Relaxed surfaces of Bi2Ga4O9 (Pbam)

Miller indices refer to the conventional cell with roughly a = 7.9 Å, b = 8.3 Å, c = 5.9 Å. A slab's termination, or an adsorbate's site, needn't be the most stable one. Unless it was free, the lattice is the bulk crystal's, which may come from another functional.

A (010) slab with H added as an adsorbate (Bi4Ga8HO18, net moment 1 μB), relaxed in HSE06+D4 with the first 20 atoms held:
31
Lattice="5.9056 0 0 0 7.9647 0 0 0 24.0952" pbc="T T F"
Bi 0 6.023 6.043
O 1.454 4.77 6.62
O 4.452 4.77 6.62
Ga 2.953 5.175 7.554
O 2.953 7.094 7.865
O 0 7.03 7.962
Ga 1.503 7.951 8.826
Ga 4.402 7.951 8.826
O 2.953 4.351 9.176
O 0 1.173 9.289
O 2.953 1.052 9.49
Ga 2.953 2.794 10.077
Bi 0 5.374 10.135
O 1.437 6.928 10.441
O 4.469 6.928 10.441
O 1.437 2.946 11.154
O 4.469 2.946 11.154
Bi 0 1.392 11.46
Ga 2.953 6.776 11.519
O 2.953 5.035 12.105
O 0.003 5.149 12.257
O 2.995 0.331 12.455
Ga 1.495 3.959 12.753
Ga 4.397 3.967 12.761
O 5.895 3.064 13.609
O 2.928 3.093 13.679
Ga 2.964 1.217 14.029
H 0.865 0.103 14.558
O 1.378 0.847 14.879
O 4.418 0.936 15.071
Bi 5.548 2.494 15.696
